Relaxed surfaces of Ag8Ru8O27 (R3m)

Miller indices refer to the conventional cell with roughly a = 7.1 Å, c = 35.0 Å. A slab's termination, or an adsorbate's site, needn't be the most stable one. Unless it was free, the lattice is the bulk crystal's, which may come from another functional.

A (0001) slab (8 Ag, 27 O and 8 Ru atoms, net moment 11.5 μB), relaxed in r2SCAN with the first 19 atoms held:
43
Lattice="7.1522 0 0 -3.5761 6.194 0 0 0 24.7155" pbc="T T F"
O 3.576 2.065 10.054
Ru 0 0 10.617
Ag 3.576 0.004 10.655
Ag 1.792 3.095 10.655
Ag 5.36 3.095 10.655
O 0 4.129 11.291
O 1.351 0.78 11.719
O 5.801 0.78 11.719
O 3.576 4.634 11.719
O 3.576 0.457 13.101
O 2.184 2.869 13.101
O 4.969 2.869 13.101
Ru 1.781 1.028 13.53
Ru 5.371 1.028 13.53
Ag 0 4.129 13.456
Ru 3.576 4.138 13.53
O 0 1.603 13.991
O -2.188 5.393 13.991
O 2.188 5.393 13.991
O 1.367 0.789 7.171
O 5.785 0.789 7.171
O 3.576 4.616 7.171
O -1.381 3.332 7.596
O 1.381 3.332 7.596
O 0 5.724 7.596
Ru 0 2.003 7.707
Ru -1.841 5.192 7.707
Ru 1.841 5.192 7.707
Ag 3.576 2.065 7.791
O 0 1.64 9.496
O -2.155 5.374 9.496
O 2.155 5.374 9.496
O 2.193 1.266 15.37
O 4.959 1.266 15.37
O 3.576 3.661 15.37
O 0 4.129 15.528
Ag 0 2.1 16.346
Ag -1.757 5.144 16.346
Ag 1.757 5.144 16.346
Ru 3.576 2.065 16.663
O 3.576 0.476 17.408
O 2.2 2.859 17.408
O 4.952 2.859 17.408

A (0001) slab (8 Ag, 27 O and 8 Ru atoms, net moment 12.5 μB), relaxed in r2SCAN with the first 18 atoms held:
43
Lattice="7.1522 0 0 -3.5761 6.194 0 0 0 24.7093" pbc="T T F"
O 3.576 0.457 10.79
O 2.184 2.869 10.79
O 4.969 2.869 10.79
Ag 0 4.129 11.146
Ru 1.781 1.028 11.219
Ru 5.371 1.028 11.219
Ru 3.576 4.138 11.219
O 0 1.603 11.681
O -2.188 5.393 11.681
O 2.188 5.393 11.681
O 2.174 1.255 13.096
O 4.978 1.255 13.096
O 3.576 3.683 13.096
O 0 4.129 13.242
Ag 0 2.099 14.111
Ru 3.576 2.065 14.133
Ag -1.759 5.145 14.111
Ag 1.759 5.145 14.111
O 0 1.573 7.347
O -2.214 5.407 7.347
O 2.214 5.407 7.347
O 3.576 2.065 7.924
Ru 0 0 8.083
Ag 3.576 0.021 8.406
Ag 1.806 3.087 8.406
Ag 5.346 3.087 8.406
O 0 4.129 8.985
O 1.344 0.776 9.418
O 5.808 0.776 9.418
O 3.576 4.642 9.418
O 3.576 0.387 15.182
O 2.123 2.904 15.182
O 5.029 2.904 15.182
Ag 0 0 16.299
O 0 2.537 16.918
O -1.379 4.925 16.918
O 1.379 4.925 16.918
Ru 3.576 0.059 17.019
Ru 1.839 3.068 17.019
Ru 5.313 3.068 17.019
O 2.205 1.273 17.465
O 4.947 1.273 17.465
O 3.576 3.647 17.465

A (11-20) slab (24 Ag, 81 O and 24 Ru atoms, net moment 22.6 μB), relaxed in r2SCAN with the first 59 atoms held:
129
Lattice="12.3879 0 0 4.1293 11.6453 0 0 0 25.1984" pbc="T T F"
O 1.263 0.458 10.832
O 9.514 1.873 10.846
O 11.117 3.972 10.819
O 9.52 6.277 10.834
O 5.419 7.633 10.786
O 6.974 9.831 10.795
O 15.257 11.212 10.836
O 7.01 5.322 10.857
Ag 7.209 2.889 11.202
Ru 5.163 5.826 11.229
Ru 11.357 5.826 11.235
Ag 9.289 8.767 11.235
Ag 15.483 8.767 11.228
Ru 7.222 11.642 11.224
Ru 13.416 11.642 11.239
Ag 13.403 2.889 11.261
O 7.457 0.458 11.632
O 3.32 1.873 11.618
O 4.923 3.972 11.645
O 13.204 5.322 11.606
O 3.326 6.277 11.629
O 9.063 11.212 11.627
O 11.613 7.633 11.677
O 13.168 9.831 11.669
O 9.861 0.458 13.02
O 5.748 1.873 13.02
O 12.388 2.019 13.02
Ru 4.129 2.911 13.02
Ag 10.357 2.889 13.02
O 2.542 3.972 13.02
O 10.756 5.322 13.02
Ru 14.449 5.826 13.02
Ag 8.259 5.881 13.02
O 5.735 6.277 13.02
O 13.938 7.633 13.02
O 8.259 8.165 13.02
Ru 12.388 8.729 13.02
Ag 6.198 8.767 13.02
O 4.129 9.403 13.02
O 10.828 9.831 13.02
O 6.651 11.212 13.02
Ag 4.129 11.568 13.02
Ru 10.332 11.642 13.02
O 7.457 0.458 14.408
O 3.32 1.873 14.422
O 4.923 3.972 14.395
O 13.204 5.322 14.433
O 3.326 6.277 14.41
O 11.613 7.633 14.362
O 13.168 9.831 14.371
O 9.063 11.212 14.412
Ag 7.209 2.889 14.837
Ag 13.403 2.889 14.778
Ru 5.163 5.826 14.811
Ru 11.357 5.826 14.805
Ag 9.289 8.767 14.804
Ag 15.483 8.767 14.812
Ru 7.222 11.642 14.815
Ru 13.416 11.642 14.8
O 4.49 5.323 6.436
O 11.551 6.488 6.442
O 3.856 0.472 6.471
O 12.736 11.119 6.465
Ru 9.434 0.077 7.807
O 10.983 3.834 7.844
Ru 11.61 5.521 7.838
Ru 5.326 5.884 7.79
Ru 7.12 11.532 7.794
Ag 7.126 2.943 7.904
O 13.396 4.965 7.851
O 7.025 5.267 7.866
O 5.272 7.694 7.947
Ag 9.69 8.385 7.88
O 7.105 9.74 7.924
O 15.273 11.132 7.91
O 1.352 0.676 8.007
O 9.326 1.871 7.991
Ag 3.092 8.703 7.987
O 9.617 6.158 8.089
Ag 1.352 2.919 8.363
O 4.531 5.268 9.335
O 7.691 7.572 9.345
O 4.746 9.895 9.331
O 3.77 0.449 9.358
O 11.82 1.795 9.38
Ru 8.344 5.799 9.429
O 11.891 6.416 9.414
Ru 6.227 8.72 9.432
O 12.758 11.152 9.354
Ru 0.01 0.018 9.467
O 6.056 1.973 9.452
Ru 10.284 2.917 9.461
O 8.69 3.951 9.502
Ag 4.021 2.924 9.591
Ag 2.131 5.674 9.627
O 14.325 7.982 9.642
Ag 12.385 8.755 9.587
O 10.401 9.512 9.571
Ag 10.309 11.593 9.563
O 9.428 2.029 15.042
O 11.183 3.831 15.102
O 6.921 9.72 15.085
O 9.427 6.004 15.157
O 15.301 11.424 15.277
O 6.871 5.093 15.614
O 1.311 0.798 15.672
O 5.161 7.567 15.654
O 7.789 7.68 16.129
O 4.594 9.833 16.284
Ru 10.269 2.933 16.402
O 10.366 9.428 16.434
O 3.669 0.019 16.473
O 4.332 5.21 16.505
O 11.643 6.198 16.496
O 14.257 8.303 16.48
Ru 6.254 8.76 16.499
Ag 12.312 8.82 16.451
O 12.884 11.319 16.486
Ag 10.334 11.454 16.488
Ag 4.912 3.216 16.642
Ru 8.236 5.892 16.559
Ru 4.158 11.585 16.628
O 6.296 1.768 16.708
Ag 2.643 6.432 16.657
O 9.052 3.944 17.127
O 11.482 2.002 17.197
O 6.365 8.945 18.145
O 8.179 6.073 18.216
O 4.122 11.551 18.287

A (10-11) slab (16 Ag, 54 O and 16 Ru atoms, net moment 13.2 μB), relaxed in r2SCAN with the first 33 atoms held:
86
Lattice="7.1522 0 0 -3.5761 11.8269 0 0 0 25.9432" pbc="T T F"
O 2.185 6.681 10.67
O 4.967 6.681 10.67
O 0 0.892 11.35
O 2.174 2.346 11.445
O 4.978 2.346 11.445
O 0 8.761 11.583
O 3.576 4.549 11.845
Ru 1.781 0.538 11.997
Ru 5.371 0.538 11.997
Ag 0 6.512 11.982
Ru 3.576 6.458 11.995
O 3.576 8.326 12.183
O 3.576 0.215 12.634
O -2.225 10.625 12.557
O 2.225 10.625 12.557
O 2.163 6.179 13.309
O 4.99 6.179 13.309
Ag 1.817 3.748 13.537
Ag 5.335 3.748 13.537
Ag 0 9.713 13.507
Ru 3.576 9.676 13.518
O 1.388 1.312 13.718
O 5.764 1.312 13.718
O 0 7.342 14.398
O -2.234 8.732 14.472
O 2.234 8.732 14.472
O 3.576 3.069 14.689
O 3.576 11.033 14.861
Ru 0 1.076 15.034
Ru -1.791 6.998 15.039
Ru 1.791 6.998 15.039
Ag 3.576 1.005 15.055
O 0 3.004 15.153
O -1.332 4.855 7.413
O 1.332 4.855 7.413
Ag 1.692 2.687 7.593
Ag 5.46 2.687 7.593
O 2.178 0.48 7.667
O 4.975 0.48 7.667
Ag 3.576 8.646 7.749
O -1.566 7.68 8.025
O 1.566 7.68 8.025
O 3.576 6.168 8.252
O 0 10.081 8.354
Ru 3.576 0.147 8.718
O 0 2.051 8.736
Ru 0 8.311 8.737
Ru 1.834 5.815 8.821
Ru 5.318 5.815 8.821
Ag 0 0.03 9.121
O 3.576 2.065 9.073
O 0 6.333 9.43
O 3.576 9.839 9.605
O 2.117 4.197 9.708
O 5.036 4.197 9.708
O -1.316 11.674 10.254
O 1.316 11.674 10.254
Ru 3.576 3.242 10.526
Ag -1.795 9.249 10.609
Ag 1.795 9.249 10.609
Ag 0 3.28 10.695
O 0 10.71 15.427
O -1.344 5.289 15.725
O 1.344 5.289 15.725
O 3.576 6.619 15.766
O 1.482 0.805 16.381
O 5.67 0.805 16.381
Ag 3.576 4.324 16.442
Ag -1.809 10.271 16.455
Ag 1.809 10.271 16.455
Ru 0 4.305 16.605
O -1.404 7.885 16.886
O 1.404 7.885 16.886
O 3.576 2.032 17.221
O 3.576 9.954 17.472
O 1.543 3.516 17.602
O 5.609 3.516 17.602
Ag 3.576 7.82 17.841
Ru 0 7.372 17.946
Ru 1.78 1.741 17.962
Ru 5.372 1.741 17.962
O 0 5.6 18.135
O 0 1.553 18.455
O 2.419 1.122 19.381
O 4.734 1.122 19.381
O 0 8.206 19.411
